Relaxed structures: amorphous SiO2/HfO2 with an oxide layer of 75% Mg and 25% U

Each slab has the added oxide between SiO2 below and HfO2 above. Learned potentials melted, quenched and relaxed it. DFT then relaxed only its middle, for up to 12 steps.

A slab (Hf24Mg6O108Si24U2), relaxed in r2SCAN:
164
Lattice="10.5 0 0 0 10.5 0 0 0 29" pbc="T T F"
O 1.267 0.123 5.386
O 0.49 7.967 5.491
O 6.557 0.323 5.581
O 2.345 2.781 5.558
O 9.202 10.196 5.627
O 3.813 0.568 5.698
O 9.549 5.747 5.879
Si 2.338 1.19 6.016
O 1.743 5.409 6.044
O 5.148 8.707 5.987
Si 0.176 9.542 5.959
O 7.135 4.186 6.205
Si 5.132 10.328 6.244
O 4.388 4.452 6.272
Si 0.481 6.482 6.277
O 7.004 6.656 6.3
Si 2.765 4.144 6.414
Si 7.849 10.387 6.512
Si 8.097 5.47 6.58
Si 6.256 7.944 6.919
Si 5.749 4.013 7.095
O 7.51 8.94 7.183
O 1.971 1.234 7.599
O 5.652 2.505 7.649
O 0.181 9.492 7.573
O 7.8 0.941 7.773
O 5.297 0.058 7.869
O 0.517 6.892 7.851
O 2.685 3.723 7.984
O 8.501 5.274 8.155
O 5.387 7.601 8.249
Si 6.307 1.23 8.421
O 5.978 4.854 8.486
Si 0.326 8.301 8.641
Si 2.272 2.344 8.729
Si 5.046 6.117 9.284
O 3.419 6.639 9.294
O 0.816 2.517 9.401
Si 9.196 5.976 9.506
O 9.538 7.636 9.493
O 1.598 8.648 9.542
O 0.053 5.08 9.823
O 3.419 2.266 9.883
O 6.359 1.452 9.999
Si 2.661 7.662 10.26
Si 0.644 3.723 10.438
O 4.547 4.808 10.387
O 5.783 6.974 10.655
Si 3.622 3.613 10.85
O 8.389 5.713 10.905
O 3.758 8.691 10.93
O 6.4 9.546 10.958
O 2.061 4.051 11.153
Si 6.757 0.597 11.306
Si 5.299 8.417 11.277
O 1.783 6.925 11.428
O 10.06 3.163 11.517
O 8.285 0.955 11.677
Mg 7.105 6.51 12.123
O 4.224 3.083 12.26
Mg 9.326 4.76 12.393
O 5.773 0.945 12.538
Si 9.228 2.033 12.491
O 8.248 8.189 12.769
O 5.375 8.149 12.922
Si 1.696 6.909 13.036
Si 4.769 1.97 13.249
O 8.314 3.173 13.192
O 10.352 1.275 13.295
O 3.226 6.63 13.498
O 0.95 8.261 13.548
O 5.782 5.702 13.58
O 0.689 5.706 13.661
O 8.396 5.811 13.743
Si 4.77 6.903 13.845
O 3.528 1.15 13.93
Mg 0.583 10.176 13.947
Mg 7.004 4.234 14.21
U 9.172 7.635 14.302
O 5.543 2.727 14.471
O 9.512 9.484 15.014
O 4.77 7.55 15.378
O 6.411 0.592 15.561
Hf 2.731 1.553 15.645
O 1.25 0.364 15.725
Hf 0.836 5.163 15.709
O 7.479 7.838 15.661
O 2.247 3.534 15.81
Hf 5.966 9.233 15.917
Si 6.13 2.156 16.032
O 7.216 3.416 15.995
O 2.126 6.62 15.964
O 9.8 6.763 16.146
O 9.865 4.08 16.51
O 4.045 9.691 16.636
O 4.529 2.275 16.732
Mg 10.016 10.463 16.673
Hf 3.338 7.727 16.988
Hf 8.354 7.391 17.569
O 6.84 1.872 17.679
Hf 8.488 3.338 17.667
O 6.713 8.827 17.725
O 1.596 5.045 17.802
O 4.495 5.312 17.768
O 9.738 1.55 17.883
O 2.219 1.818 17.921
U 3.236 3.743 17.906
O 7.556 5.389 17.93
O 1.832 8.78 17.851
O 9.512 9.054 18.006
Mg 2.885 10.394 18.323
O 4.285 7.704 18.766
O 9.73 6.801 19.044
Hf 6.061 5.249 19.242
O 4.534 0.147 19.285
Hf 0.563 1.944 19.302
O 9.788 3.651 19.348
Hf 0.509 8.56 19.295
Hf 5.901 1.627 19.405
O 4.557 3.375 19.358
Hf 5.678 8.895 19.443
Hf 0.451 5.302 19.453
O 1.345 0.034 19.769
O 7.04 3.527 19.805
O 1.838 3.551 19.838
O 6.836 7.074 19.826
O 7.027 0.053 19.937
O 1.647 6.967 19.925
O 0.547 1.785 21.505
O 5.793 1.791 21.51
O 0.538 5.289 21.508
O 5.79 5.285 21.495
O 0.54 8.78 21.51
O 5.793 8.781 21.503
O 3.071 1.783 21.703
O 8.319 1.788 21.698
O 3.064 5.285 21.697
O 8.317 5.288 21.707
O 3.068 8.783 21.698
O 8.318 8.789 21.711
Hf 1.955 0.034 21.989
Hf 7.206 0.037 21.994
Hf 1.954 3.534 21.988
Hf 7.203 3.538 21.988
Hf 1.95 7.035 21.992
Hf 7.205 7.037 21.988
Hf 4.539 1.785 23.093
Hf 9.79 1.787 23.087
Hf 4.541 5.284 23.08
Hf 9.788 5.286 23.096
Hf 4.539 8.782 23.085
Hf 9.791 8.786 23.097
O 0.584 0.036 23.46
O 3.393 0.033 23.516
O 5.832 0.034 23.461
O 8.644 0.043 23.522
O 0.583 3.538 23.46
O 3.392 3.536 23.514
O 5.833 3.541 23.46
O 8.641 3.535 23.517
O 0.582 7.037 23.47
O 3.392 7.034 23.512
O 5.832 7.031 23.456
O 8.64 7.037 23.522

A slab (Hf24Mg6O108Si24U2), relaxed in r2SCAN:
164
Lattice="10.5 0 0 0 10.5 0 0 0 29" pbc="T T F"
O 7.506 3.908 5.356
O 5.923 6.235 5.546
O 10.264 2.8 5.634
Si 8.931 3.667 6.142
Si 6.281 4.722 6.117
O 4.933 3.802 6.189
O 3.517 6.931 6.175
O 5.306 8.948 6.188
O 1.143 0.468 6.264
O 2.437 2.69 6.27
Si 5.055 7.336 6.412
O 4.754 1.205 6.482
Si 0.943 2.064 6.549
O 9.44 5.187 6.452
O 1.452 8.335 6.67
Si 3.985 2.627 6.819
O 1.377 5.684 6.995
Si 4.836 10.209 7.146
Si 2.263 7.018 7.178
Si 1.723 9.815 7.249
O 8.547 2.899 7.525
O 6.855 5.044 7.607
O 3.308 9.922 7.574
Si 10.419 5.594 7.674
O 5.298 7.05 7.999
O 0.447 2.175 8.119
O 3.798 2.827 8.423
O 10.167 6.987 8.45
O 5.816 10.239 8.452
Si 6.586 6.3 8.591
Si 9.658 3 8.704
O 7.691 7.498 8.656
O 1.031 9.946 8.67
O 2.628 7.058 8.759
O 10.247 4.505 8.856
Si 9.085 7.613 9.499
O 3.808 0.632 9.943
Si 5.042 10.103 9.94
Si 3.903 2.28 9.969
O 8.992 2.337 9.988
O 6.409 5.629 10.004
O 4.392 8.623 10.045
Si 3.135 7.643 10.19
O 9.784 8.903 10.204
Si 0.792 9.629 10.216
O 2.463 2.634 10.698
O 5.248 2.666 10.678
O 1.808 8.45 10.788
O 8.662 6.815 10.938
O 0.852 0.464 11.124
O 3.649 6.456 11.191
Si 7.394 5.723 11.257
O 5.93 10.266 11.297
O 8.264 4.4 11.362
Si 9.012 2.929 11.495
Si 1.385 1.945 11.673
O 0.114 2.971 11.829
O 6.315 6.291 12.33
Mg 5.995 2.784 12.437
Si 4.622 5.879 12.38
O 8.184 2.243 12.64
Mg 9.809 6.978 12.571
O 4.691 4.334 12.745
Si 5.792 10.186 12.928
O 2.027 1.778 13.155
O 7.014 9.238 13.418
O 4.399 9.459 13.413
O 5.794 1.151 13.647
O 9.503 5.391 13.624
O 6.929 4.127 13.85
O 4.251 6.537 13.807
O 9.344 8.057 14.027
Mg 8.779 3.289 14.331
O 10.448 0.922 14.52
Si 7.861 8.441 14.542
Si 1.559 1.143 14.574
O 2.157 10.124 14.64
Si 3.669 9.614 14.866
U 5.918 5.22 14.974
O 7.187 7.016 14.998
Mg 3.029 6.639 15.304
O 7.846 1.794 15.381
O 0.061 3.89 15.411
O 1.111 6.545 15.385
U 9.746 5.914 15.573
O 5.019 3.306 15.749
O 4.472 0.15 15.799
Hf 5.937 1.505 15.819
O 8.046 9.443 15.815
O 1.918 1.987 15.911
O 3.711 8.342 15.877
Hf 9.249 0.572 15.982
O 8.07 4.602 15.964
O 4.574 5.754 16.224
Hf 1.004 3.329 17.123
O 9.456 7.168 17.163
O 9.588 2.14 17.342
O 6.246 0.127 17.469
O 2.655 4.555 17.622
O 6.417 2.591 17.672
O 10.003 4.746 17.747
Hf 4.66 9.141 17.697
O 9.881 10.06 17.666
Hf 4.667 3.92 17.805
O 6.406 5.087 17.784
O 6.338 8.015 17.762
O 2.747 9.999 17.842
Mg 8.145 8.799 17.922
Hf 8.116 3.767 17.991
Mg 1.057 9.098 18.119
O 1.175 2.108 18.795
O 4.226 2.224 18.791
O 1.149 7.327 18.799
O 4.167 7.456 18.84
Hf 6.334 6.575 19.148
Hf 2.767 0.895 19.23
Hf 9.812 1.005 19.191
Hf 6.421 1.109 19.201
Hf 2.674 6.053 19.207
Hf 9.864 6.28 19.156
O 8.168 2.282 19.442
O 8.187 7.433 19.416
O 8.139 4.946 19.628
O 4.538 4.974 19.601
O 4.688 10.245 19.608
O 8.02 10.278 19.578
O 1.025 4.994 19.772
O 0.978 10.245 19.754
O 2.81 0.9 21.318
O 6.311 0.904 21.318
O 9.811 0.899 21.319
O 2.809 6.147 21.302
O 9.813 6.148 21.305
O 6.306 6.151 21.301
O 2.81 3.618 21.503
O 6.311 3.622 21.505
O 9.814 3.618 21.501
O 2.809 8.873 21.509
O 6.311 8.876 21.513
O 9.809 8.872 21.509
Hf 1.062 4.734 21.784
Hf 4.56 4.734 21.784
Hf 8.063 4.734 21.782
Hf 1.06 9.986 21.801
Hf 4.56 9.986 21.8
Hf 8.061 9.988 21.803
Hf 2.81 2.15 22.901
Hf 6.312 2.152 22.9
Hf 9.812 2.152 22.9
Hf 2.809 7.393 22.891
Hf 6.309 7.394 22.891
Hf 9.81 7.396 22.893
O 1.063 0.853 23.277
O 4.561 0.852 23.276
O 8.061 0.854 23.277
O 1.06 3.296 23.319
O 4.559 3.295 23.317
O 8.064 3.297 23.315
O 1.063 6.098 23.261
O 4.558 6.097 23.259
O 8.058 6.099 23.255
O 1.058 8.54 23.323
O 4.558 8.538 23.321
O 8.061 8.54 23.324

A slab (Hf24Mg6O108Si24U2), relaxed in r2SCAN:
164
Lattice="10.5 0 0 0 10.5 0 0 0 29" pbc="T T F"
O 0.204 5.249 5.354
O 2.096 7.242 5.487
O 9.776 2.42 5.609
O 10 7.893 5.709
O 7.37 8.236 5.692
O 7.091 1.838 5.754
O 4.869 7.239 5.823
O 8.949 10.359 5.818
Si 0.604 6.722 5.974
Si 8.625 1.405 6.24
Si 10.411 3.842 6.191
Si 3.409 7.758 6.332
Si 8.78 8.806 6.291
O 4.255 3.054 6.359
O 3.461 9.398 6.356
Si 6.324 7.329 6.545
Si 5.748 2.313 6.642
O 7.015 5.874 6.734
O 1.421 3.504 6.774
O 9.135 4.276 7.103
O 5.224 0.851 7.163
O 2.651 1.291 7.35
Si 2.862 2.906 7.28
Si 3.783 0.12 7.387
O 6.499 3.457 7.514
Si 7.624 4.631 7.558
O 0.657 6.54 7.592
O 3.221 7.095 7.81
O 8.755 1.414 7.884
O 8.639 8.682 7.939
O 6.136 8.044 8.008
Si 1.826 6.92 8.633
O 3.176 3.6 8.739
O 3.758 9.966 8.848
Si 7.291 8.768 8.898
O 7.843 4.937 9.121
O 7.026 10.352 9.146
O 1.446 8.489 9.201
Si 8.284 0.87 9.352
O 10.235 3.082 9.581
O 1.989 5.758 9.754
Si 8.769 3.717 9.919
Si 2.432 9.85 9.887
O 9.485 0.122 10.026
O 1.567 0.789 9.978
Mg 9.89 8.768 9.98
O 7.826 2.35 10.052
Si 2.744 4.319 10.125
O 7.87 7.947 10.164
Si 0.703 2.095 10.622
O 1.848 3.255 10.934
O 4.047 4.69 11.004
Mg 7.804 6.289 11.268
O 2.773 9.323 11.325
O 8.598 4.337 11.382
O 0.007 7.94 11.625
O 7.082 0.726 11.814
O 10.329 1.864 11.941
O 6.213 5.794 12.229
Hf 7.634 2.65 12.329
Si 5.03 4.719 12.298
O 5.749 3.268 12.54
Mg 1.823 8.251 12.55
Si 9.616 8.027 12.986
O 8.902 9.499 13.019
O 8.533 6.855 13.106
Si 7.592 10.455 13.111
O 4.127 5.246 13.581
Mg 10.298 1.212 13.74
O 6.339 9.691 13.832
O 8.202 1.282 13.897
O 8.169 3.979 13.872
Mg 7.149 5.794 14.092
O 2.893 7.536 14.091
O 0.33 8.038 14.084
Si 4.07 6.513 14.577
O 0.234 2.944 14.714
O 5.596 7.237 14.71
O 1.1 0.403 14.882
Si 6.222 8.743 15.137
U 9.631 4.251 15.363
O 5.959 4.467 15.358
O 0.695 5.629 15.461
Hf 1.418 7.408 15.669
O 7.689 8.708 15.778
O 8.371 5.566 15.987
U 6.186 2.793 16.14
O 3.458 6.176 16.056
O 8.213 2.58 16.154
O 5.167 9.392 16.176
Si 1.238 10.293 16.307
O 2.616 9.309 16.411
O 4.27 2.66 16.622
O 0.149 9.102 16.579
Si 4.003 9.276 17.288
O 6.525 1.258 17.526
Hf 8.74 8.844 17.488
O 1.382 0.771 17.632
O 9.685 7.099 17.73
O 1.676 7.154 17.739
O 9.695 3.935 17.765
O 9.123 0.368 17.95
O 6.972 3.909 17.949
O 2.138 3.919 17.974
Hf 3.058 5.755 18.049
O 7.212 7.367 17.985
O 4.065 0.115 18.223
Hf 3.036 2.061 18.225
Hf 8.436 2.224 18.249
O 4.23 7.97 18.212
Hf 8.353 5.627 18.259
O 4.691 5.585 19.088
Hf 0.264 0.238 19.439
Hf 5.755 0.674 19.407
O 4.561 2.354 19.429
Hf 0.553 3.93 19.412
Hf 5.833 7.33 19.385
Hf 0.477 7.413 19.384
O 9.631 8.997 19.459
O 9.902 2.196 19.635
Mg 5.777 3.991 19.58
O 9.828 5.589 19.697
O 6.512 9.294 19.71
O 1.883 5.709 19.85
O 1.854 2.129 19.868
O 7.178 2.054 19.888
O 7.105 5.714 19.911
O 1.626 9.213 19.853
O 0.616 0.437 21.527
O 5.865 0.435 21.528
O 0.615 3.935 21.524
O 5.865 3.936 21.53
O 0.614 7.441 21.526
O 5.865 7.435 21.526
O 3.144 0.44 21.721
O 8.394 0.433 21.727
O 3.144 3.939 21.723
O 8.392 3.932 21.723
O 3.143 7.441 21.718
O 8.393 7.437 21.725
Hf 2.03 2.189 22.009
Hf 7.278 2.183 22.013
Hf 2.029 5.69 22.007
Hf 7.279 5.684 22.012
Hf 2.026 9.19 22.007
Hf 7.278 9.185 22.012
Hf 4.613 0.437 23.113
Hf 9.866 0.434 23.115
Hf 4.615 3.938 23.114
Hf 9.866 3.934 23.11
Hf 4.613 7.438 23.11
Hf 9.865 7.437 23.113
O 0.661 2.188 23.483
O 3.468 2.189 23.538
O 5.91 2.185 23.486
O 8.719 2.186 23.54
O 0.662 5.689 23.48
O 3.469 5.69 23.534
O 5.911 5.689 23.486
O 8.721 5.684 23.535
O 0.657 9.19 23.482
O 3.462 9.189 23.537
O 5.904 9.185 23.48
O 8.714 9.186 23.545

A slab (Hf24Mg6O108Si24U2), relaxed in r2SCAN:
164
Lattice="10.5 0 0 0 10.5 0 0 0 29" pbc="T T F"
O 7.592 0.254 5.409
O 5.003 0.852 5.399
O 8.409 8.034 5.414
O 10.147 10.115 5.635
O 2.281 0.068 5.685
O 4.732 4.597 5.849
O 7.334 5.437 5.786
Si 8.635 9.6 5.936
O 6.743 2.852 5.954
Si 6.46 1.243 6.069
O 2.041 4.934 6.122
Si 3.574 0.929 6.197
O 3.147 2.494 6.152
O 9.927 5.965 6.219
Si 8.407 6.592 6.244
Si 6.264 4.363 6.404
Si 3.355 4.049 6.537
Si 0.918 10.482 6.583
Si 0.693 5.272 6.99
O 0.814 1.424 7.306
O 8.428 9.501 7.545
O 3.861 0.274 7.673
O 6.341 0.931 7.661
O 0.218 3.897 7.655
O 7.872 6.981 7.736
O 0.94 9.397 7.787
O 5.873 8.886 7.852
O 6.105 4.55 8.036
O 3.555 4.084 8.163
O 1.153 6.205 8.218
Si 7.405 8.448 8.241
Si 5.293 10.36 8.314
Si 0.314 2.493 8.396
Si 1.042 7.926 8.687
O 9.287 2.164 8.789
Si 4.897 4.13 9.076
O 10.207 7.895 9.611
O 2.278 8.324 9.686
O 1.207 2.396 9.801
O 5.08 2.714 9.773
O 7.62 8.381 9.83
O 5.307 0.083 9.881
O 9.271 10.321 9.899
Si 8.823 1.346 10.106
O 4.788 5.285 10.212
Si 9.096 8.795 10.355
O 7.32 1.637 10.506
Si 5.698 1.488 10.63
O 1.625 0.117 11.059
Si 2.299 9.136 11.112
Si 0.989 1.634 11.265
O 9.806 1.74 11.364
O 3.836 9.173 11.649
Si 4.37 5.661 11.703
O 2.791 5.962 11.851
O 9.136 8.675 11.963
O 5.16 1.436 12.095
O 5.146 6.993 12.241
O 1.457 8.223 12.178
O 6.58 9.241 12.205
Si 5.106 8.605 12.472
O 1.192 2.138 12.787
O 4.76 4.471 12.75
Si 1.959 6.872 12.925
Si 8.065 9.344 12.981
O 8.18 0.434 13.211
Mg 9.733 1.649 13.436
Mg 6.08 0.663 13.542
O 0.802 5.934 13.517
Si 4.761 3.447 14.009
O 4.977 9.133 14.029
O 3.54 2.344 14.1
O 6.133 2.622 14.235
O 2.9 7.301 14.159
O 8.064 8.614 14.411
O 9.177 5.029 14.599
Mg 4.481 6.26 14.732
O 6.387 6.611 14.678
O 0.903 0.556 14.886
Si 0.193 5.478 14.94
O 9.145 2.308 15.184
Mg 3.328 8.912 15.219
O 4.388 4.394 15.282
U 2.059 1.899 15.4
O 6.498 0.238 15.543
Hf 6.45 8.631 15.629
O 0.907 4.183 15.674
Hf 7.7 5.643 15.704
Hf 7.335 2.08 15.808
O 3.38 0.293 15.929
O 0.039 6.761 15.98
O 4.597 7.634 16.122
O 6.926 3.998 16.353
Mg 9.907 3.493 16.926
O 7.482 7.286 16.969
Mg 4.921 3.911 17.104
O 0.681 1.796 17.26
O 3.16 2.386 17.357
O 2.99 5.861 17.538
Hf 9.56 7.573 17.533
O 8.452 9.438 17.546
O 8.503 1.998 17.646
O 5.768 2.132 17.633
O 8.914 5.459 17.645
O 0.431 9.217 17.56
O 5.714 9.247 17.58
Hf 4.484 0.445 17.805
O 3.235 9.094 17.878
Hf 9.816 0.392 17.995
Hf 4.554 7.354 18.084
O 5.543 5.465 18.157
O 0.631 3.889 18.825
Hf 1.895 2.16 18.994
U 1.84 5.522 19.044
Hf 7.324 5.8 19.026
O 0.633 7.197 18.969
Hf 1.746 9.103 19.102
Hf 7.092 9.199 19.124
Hf 7.155 2.043 19.157
O 0.716 0.44 19.444
O 5.926 0.382 19.418
O 3.246 0.61 19.466
O 5.997 7.532 19.487
O 8.539 7.506 19.523
O 8.491 0.437 19.642
O 3.085 3.919 19.592
O 7.855 3.915 19.629
O 3.104 7.308 19.649
O 1.991 2.18 21.255
O 7.24 2.183 21.266
O 1.989 5.684 21.259
O 7.236 5.686 21.272
O 1.987 9.175 21.255
O 7.234 9.179 21.268
O 4.52 2.179 21.456
O 9.767 2.181 21.46
O 4.519 5.68 21.453
O 9.765 5.681 21.46
O 4.516 9.177 21.461
O 9.763 9.177 21.464
Hf 3.407 0.428 21.738
Hf 8.655 0.429 21.75
Hf 3.405 3.929 21.738
Hf 3.402 7.427 21.741
Hf 8.653 3.93 21.753
Hf 8.649 7.429 21.754
Hf 0.745 2.177 22.843
Hf 5.99 2.178 22.85
Hf 0.739 5.678 22.846
Hf 0.743 9.175 22.845
Hf 5.984 5.678 22.853
Hf 5.988 9.177 22.853
O 2.038 0.426 23.209
O 7.285 0.431 23.221
O 2.038 3.925 23.212
O 7.284 3.926 23.227
O 2.038 7.431 23.219
O 7.285 7.433 23.233
O 4.843 0.43 23.272
O 10.098 0.429 23.272
O 4.841 3.931 23.27
O 10.097 3.931 23.274
O 4.841 7.425 23.272
O 10.096 7.426 23.277

A slab (Hf24Mg6O108Si24U2), relaxed in r2SCAN:
164
Lattice="10.5 0 0 0 10.5 0 0 0 29" pbc="T T F"
O 1.678 7.81 5.267
O 2.26 10.498 5.5
O 1.025 2.388 5.71
O 9.948 6.637 5.732
O 1.518 5.007 5.765
O 4.038 8.484 5.919
O 7.526 5.428 6.038
Si 1.042 6.544 6.049
Si 2.509 8.99 6.025
Si 2.102 1.363 6.375
O 3.497 2.172 6.365
O 5.747 3.474 6.44
O 5.216 6.1 6.4
O 5.687 0.768 6.525
Si 0.705 3.779 6.485
O 9.637 4.157 6.458
Si 9.001 5.64 6.587
Si 6.244 4.941 6.886
Si 4.938 7.596 6.928
Si 4.978 2.168 6.98
O 6.199 8.6 7.2
O 1.365 6.654 7.648
O 2.074 9.091 7.578
Si 6.011 10.142 7.666
O 1.629 1.094 7.924
O 0.963 3.523 8.087
O 8.922 6.267 8.079
O 7.383 0.137 8.334
O 4.189 7.248 8.296
O 9.574 1.588 8.383
O 6.573 4.87 8.493
O 4.911 2.234 8.623
Si 1.471 7.997 8.573
Si 0.591 2.062 8.727
O 4.709 10.22 8.692
O 10.448 8.305 9
Si 8.236 1.189 9.202
Si 6.049 3.392 9.285
O 7.402 2.557 9.42
Si 9.437 7.045 9.37
Si 3.862 7.295 9.861
O 2.324 7.748 9.922
O 8.185 7.598 10.242
O 0.8 2.253 10.325
O 10.108 5.879 10.273
Si 4.748 10.22 10.329
O 8.699 0.604 10.632
O 4.274 5.953 10.571
O 6.276 0.043 10.741
O 4.732 8.466 10.717
O 5.495 3.711 10.786
O 2.824 3.857 10.888
O 3.538 0.344 11.079
Si 4.197 4.55 11.393
Si 1.466 3.189 11.463
Si 7.605 0.069 11.718
O 8.34 4.234 11.735
Si 9.577 5.199 11.661
Si 8.044 7.627 11.863
O 0.477 4.397 12.081
O 6.526 7.195 12.266
O 8.225 9.171 12.306
Si 5.2 8.125 12.403
O 9.138 6.599 12.546
Mg 7.163 3.096 12.717
Mg 3.001 0.903 12.83
O 1.787 2.412 12.838
O 7.394 1.133 12.896
O 5.554 9.574 12.928
O 4.347 4.727 12.962
O 3.98 7.421 13.086
O 4.834 1.948 13.246
O 1.064 7.862 13.304
Mg 1.062 3.885 14.017
U 5.536 0.663 14.426
O 3.609 0.033 14.537
Hf 3.731 6.002 14.494
O 9.89 3.384 14.59
O 1.876 5.508 14.627
O 7.195 2.992 14.767
U 0.206 7.602 14.857
O 0.942 9.577 15.194
O 6.129 9.608 15.535
Si 8.707 3.092 15.551
O 8.734 9.136 15.651
O 4.918 4.99 15.833
O 4.112 7.494 15.919
Mg 10.045 0.052 16.011
O 9.601 6.607 16.024
Mg 2.83 9.26 15.996
O 5.183 1.832 16.213
O 8.917 1.66 16.352
Si 7.339 8.912 16.399
Hf 6.155 3.59 16.494
O 1.579 7.549 16.53
O 8.193 4.227 16.612
O 6.968 7.369 16.749
Hf 4.957 6.629 17.472
O 3.404 10.265 17.68
O 7.162 9.842 17.788
O 10.358 5.017 18.001
O 6.382 5.117 17.982
Hf 8.481 6.102 17.973
O 10.126 10.41 17.962
Mg 4.807 1.183 18.1
O 3.209 5.654 18.088
O 6.863 2.36 18.219
Hf 1.258 6.521 18.187
Hf 8.466 1.05 18.351
O 9.926 7.505 18.593
O 4.628 2.986 18.891
O 4.818 8.071 18.906
O 1.678 2.957 19.202
O 7.484 7.333 19.294
O 1.768 8.098 19.323
Hf 10.463 9.252 19.531
Hf 3.248 9.478 19.452
O 9.201 2.32 19.558
Hf 10.466 3.818 19.605
Hf 6.516 3.913 19.616
Hf 3.196 4.185 19.56
Hf 6.62 8.966 19.615
O 8.389 4.919 19.805
O 5.038 0.013 19.972
O 8.445 10.19 20.009
O 1.44 5.38 20.1
O 1.523 10.47 20.091
O 5.021 5.17 20.168
O 3.244 4.018 21.707
O 6.747 4.018 21.709
O 10.247 4.02 21.71
O 3.246 9.268 21.696
O 6.743 9.271 21.697
O 10.246 9.274 21.695
O 3.245 1.294 21.891
O 6.745 1.295 21.894
O 10.245 1.299 21.892
O 3.246 6.542 21.902
O 6.747 6.543 21.9
O 10.246 6.545 21.89
Hf 1.495 0.18 22.178
Hf 4.994 0.178 22.177
Hf 8.496 0.181 22.177
Hf 1.495 5.428 22.191
Hf 4.996 5.428 22.192
Hf 8.496 5.427 22.192
Hf 3.246 2.76 23.287
Hf 6.746 2.76 23.289
Hf 10.246 2.761 23.29
Hf 3.246 8.017 23.283
Hf 6.747 8.017 23.283
Hf 10.246 8.015 23.277
O 1.494 9.306 23.649
O 4.994 9.307 23.65
O 8.492 9.306 23.646
O 1.496 1.611 23.709
O 4.994 1.612 23.707
O 8.495 1.611 23.711
O 1.497 4.054 23.663
O 4.994 4.054 23.661
O 8.495 4.053 23.665
O 1.491 6.866 23.712
O 4.996 6.867 23.715
O 8.499 6.868 23.712

A slab (Hf24Mg6O108Si24U2), relaxed in r2SCAN:
164
Lattice="10.5 0 0 0 10.5 0 0 0 29" pbc="T T F"
O 0.426 2.668 5.317
O 3.056 2.138 5.439
O 5.72 2.302 5.382
O 8.345 2.953 5.47
O 6.562 4.777 5.948
Si 6.883 3.196 6.077
Si 4.426 1.811 6.23
Si 9.728 3.36 6.178
Si 1.737 2.535 6.273
O 10.031 4.957 6.303
O 4.343 6.039 6.272
O 3.531 8.483 6.35
O 1.696 6.511 6.451
O 4.562 0.267 6.606
Si 3.181 6.99 6.852
O 1.871 3.975 7.041
Si 5.746 5.693 6.997
Si 0.891 5.282 7.143
O 1.403 1.349 7.349
O 6.633 6.939 7.485
Si 4.098 9.515 7.473
O 4.299 2.592 7.653
O 6.863 2.815 7.672
O 9.836 2.84 7.732
O 9.449 0.381 8.207
Si 0.095 1.511 8.305
O 5.412 4.876 8.358
O 5.341 8.984 8.362
Si 5.512 3.273 8.472
O 3.284 7.019 8.487
O 7.892 8.933 8.534
O 2.936 9.624 8.625
O 0.522 5.616 8.681
Si 6.588 8.017 8.689
Si 8.355 10.323 9.245
Si 2.768 8.243 9.512
O 6.953 0.6 9.596
O 0.719 1.285 9.767
O 5.472 2.748 9.98
O 6.548 7.21 10.101
O 1.263 8.441 10.083
Si 10.462 5.648 10.186
O 8.961 6.272 10.159
Si 6.114 1.454 10.674
O 10.441 4.096 10.687
O 9.128 10.467 10.689
O 3.702 7.992 10.842
O 7.251 4.547 10.934
Si 7.54 6.18 10.929
Si 0.1 0.589 11.093
O 0.853 6.412 11.27
O 4.914 0.639 11.369
Si 0.781 8.082 11.665
O 7.186 2.019 11.835
O 0.765 9.922 11.981
O 0.221 1.901 12.052
Si 0.016 3.486 12.164
Si 7.455 3.621 12.243
O 9.742 7.983 12.249
O 7.35 6.586 12.464
Si 3.548 7.917 12.463
O 9.01 3.73 12.841
O 1.995 8.002 12.838
Si 4.293 0.352 12.877
O 4.5 9.197 12.988
O 1.214 4.076 13.092
Mg 6.162 7.959 13.066
O 4.405 6.782 13.246
O 2.799 0.727 13.26
Mg 7.555 0.661 13.545
O 6.512 4.021 13.478
O 7.648 9.204 13.459
Si 8.971 8.229 13.641
O 5.449 1.006 13.815
O 9.587 0.9 13.873
O 3.619 3.38 14.291
U 0.82 0.221 14.447
Si 1.998 3.633 14.461
Mg 7.689 5.318 14.613
Mg 4.122 5.382 14.579
O 10.154 8.884 14.624
O 8.593 7.027 14.666
O 7.533 2.103 14.912
Hf 5.569 2.675 15.012
O 1.017 2.512 15.109
O 2.164 4.971 15.46
Hf 9.286 2.47 15.677
O 2.029 10.103 15.708
O 5.646 4.823 15.765
O 8.999 4.461 15.895
O 10.072 0.615 16.234
Mg 9.649 7.756 16.227
O 5.443 1.573 16.603
O 8.019 6.952 17.341
O 0.357 6.438 17.389
O 3.687 6.386 17.411
O 8.615 2.115 17.547
O 0.044 8.942 17.627
O 4.021 9.074 17.578
O 0.418 3.92 17.709
O 3.807 3.875 17.693
U 2.056 5.193 17.659
Hf 5.489 5.12 17.815
O 7.39 9.721 17.847
Mg 2.119 10.172 17.831
Hf 5.383 0.055 17.947
O 7.276 4.285 17.94
Hf 9.054 5.238 17.877
Hf 9.349 0.129 18.12
O 3.519 0.93 18.467
O 0.752 0.926 18.555
O 5.74 6.757 18.956
Hf 3.919 7.891 19.141
Hf 7.482 7.986 19.069
Hf 0.341 7.785 19.246
O 5.856 1.475 19.324
Hf 0.224 2.6 19.335
Hf 3.983 2.594 19.304
Hf 7.477 2.666 19.254
O 2.074 6.434 19.323
O 9.169 6.637 19.479
O 2.127 9.01 19.599
O 2.114 3.601 19.658
O 5.538 3.988 19.67
O 9.15 3.996 19.672
O 5.554 9.169 19.683
O 9.181 9.174 19.716
O 9.021 1.384 19.777
O 0.374 2.762 21.363
O 3.876 2.762 21.36
O 7.383 2.76 21.363
O 0.373 8.013 21.352
O 3.875 8.014 21.353
O 7.379 8.009 21.355
O 0.373 0.04 21.547
O 3.877 0.04 21.549
O 7.377 0.037 21.544
O 0.372 5.287 21.555
O 3.873 5.286 21.556
O 7.376 5.286 21.555
Hf 2.121 4.172 21.846
Hf 5.624 4.174 21.847
Hf 9.124 4.169 21.85
Hf 2.123 9.425 21.833
Hf 5.625 9.423 21.837
Hf 9.125 9.419 21.833
Hf 0.373 1.505 22.942
Hf 3.876 1.508 22.942
Hf 7.377 1.502 22.942
Hf 0.372 6.761 22.939
Hf 3.872 6.762 22.939
Hf 7.375 6.759 22.942
O 2.126 2.799 23.317
O 5.623 2.8 23.317
O 9.125 2.796 23.325
O 2.121 8.053 23.305
O 5.62 8.054 23.311
O 9.124 8.052 23.311
O 2.124 0.358 23.362
O 5.629 0.358 23.365
O 9.123 0.353 23.363
O 2.121 5.612 23.37
O 5.624 5.614 23.369
O 9.122 5.61 23.372
